AgGaSeSO8 (C2/m)

AgGaSeSO8 was modelled from AgGaSe2O8 (C2/m; itself a constructed crystal) by replacing 50% of the Se by S in an ordered pattern, then rearranging the S and Se atoms into a pattern of space group C2/m.

Method
Structure relaxed by r2SCAN in the program VASP. Also run on that structure: the hybrid HSE06 (VASP). Relaxed separately: PBEsol (VASP).

Computing times, on virtual CPUs of a shared Intel Xeon server
Method | k-points | One run
r2SCAN (VASP) | 4×3×4 | not given
PBEsol (VASP) | 4×3×4 | not given
SCAN+rVV10 (VASP) | 4×3×4 | not given
SCAN (GPAW) | 4×3×4 | 44 min on 8 CPUs
B1WC (VASP) | 2×2×2 | not given
HSE06 (VASP) | 2×2×2 | not given
One run is the wall time to compute the 24-atom cell from scratch, at fixed geometry with those k-points, plus any analysis of its bands, orbitals and charges, which differs between methods.

The formation energy's elemental references include the S8 molecule. Optical values are for the mean permittivity over polarisations, from direct transitions, broadened by 0.1 eV or more, and lack excitons, local fields and phonons. They have a k-mesh of their own (6×4×6), which can leave them a few per cent off. For HSE06 they come from the transitions of r2SCAN, all moved by the difference between the direct gaps, which can jump by a few tenths of an eV where that gap changes its k-point or its bands. The onset of absorption is not the band gap. In tests on known crystals, it was typically 23% too low in PBEsol and 8% too low in r2SCAN, but 9% too high with the hybrid HSE06. In tests on transparent crystals, the index at 589 nm was typically 11% too high in PBEsol and 6% too high in r2SCAN, and 3 or 4% off with the hybrid HSE06.

Structure
data_AgGaSeSO8
_symmetry_space_group_name_H-M 'C2/m'
_symmetry_Int_Tables_number 12
_cell_length_a 16.346
_cell_length_b 5.279
_cell_length_c 8.056
_cell_angle_alpha 90
_cell_angle_beta 117.35
_cell_angle_gamma 90
loop_
_atom_site_label
_atom_site_fract_x
_atom_site_fract_y
_atom_site_fract_z
O1 0.2251 0 0.4695
O2 0.2696 0 0.0389
O3 0.0571 0 0.3531
O4 0.4611 0 0.1826
O5 0.1471 0.2479 0.1309
O6 0.3434 0.2703 0.3695
Ga1 0.2487 0 0.2564
S1 0.1463 0 0.5124
Se1 0.3606 0 0.0007
Ag1 0 0 0
Ag2 0 0.5 0.5

Properties
Property | r2SCAN | HSE06 | PBEsol
Band gap (eV) | 2.19 | 3.63 | 1.35
Formation energy (eV/atom) | −1.193 | n/a | −1.116
Volume per atom (Å³) | 12.86 | n/a | 12.98
Onset of strong absorption (10 per μm), in eV | 5.26 | 6.32 | 4.01
Reflectance at 589 nm (%) | 8.7 | 7.1 | 12.2

In r2SCAN the gap is indirect; the valence edge is mainly Ag d and O p.

Stability
At 0 K, the machine-learned potential MACE-MPA-0+D3(BJ) finds no imaginary vibration in a supercell of 48 atoms.